Relaxed point defects in TiTaC2 (P63/mmc)

Each is one defect in a periodic cell, named by the atoms that it adds and removes. Nearby atoms may have rearranged, and its site needn't be the most stable one. Unless it was free, the lattice is the bulk crystal's, which may come from another functional.

One interstitial H atom (C12HTa6Ti6), relaxed in r2SCAN with the lattice free:
25
Lattice="-4.6404 -2.6791 0 9.2808 0 0 0 0 10.3445" pbc="T T T"
Ti 0 -0.04 0.007
Ti 3.093 -0.04 0.007
Ti 6.187 -0.04 0.048
C -1.547 -0.933 1.243
C 1.547 -0.933 1.243
C 4.64 -0.933 1.243
Ta -3.094 -1.814 2.581
Ta 0.011 -1.832 2.581
Ta 3.083 -1.832 2.581
C -1.547 -0.933 3.919
C 1.547 -0.933 3.919
C 4.64 -0.933 3.919
Ti 6.187 -0.04 5.115
Ti 0 -0.04 5.156
Ti 3.093 -0.04 5.156
C -3.094 -1.852 6.396
C -0.023 -1.813 6.396
C 3.116 -1.813 6.396
Ta -1.556 -0.928 7.754
Ta 1.547 -0.943 7.754
Ta 4.649 -0.928 7.754
H 6.187 -0.04 7.754
C -3.094 -1.852 9.111
C -0.023 -1.813 9.111
C 3.116 -1.813 9.111
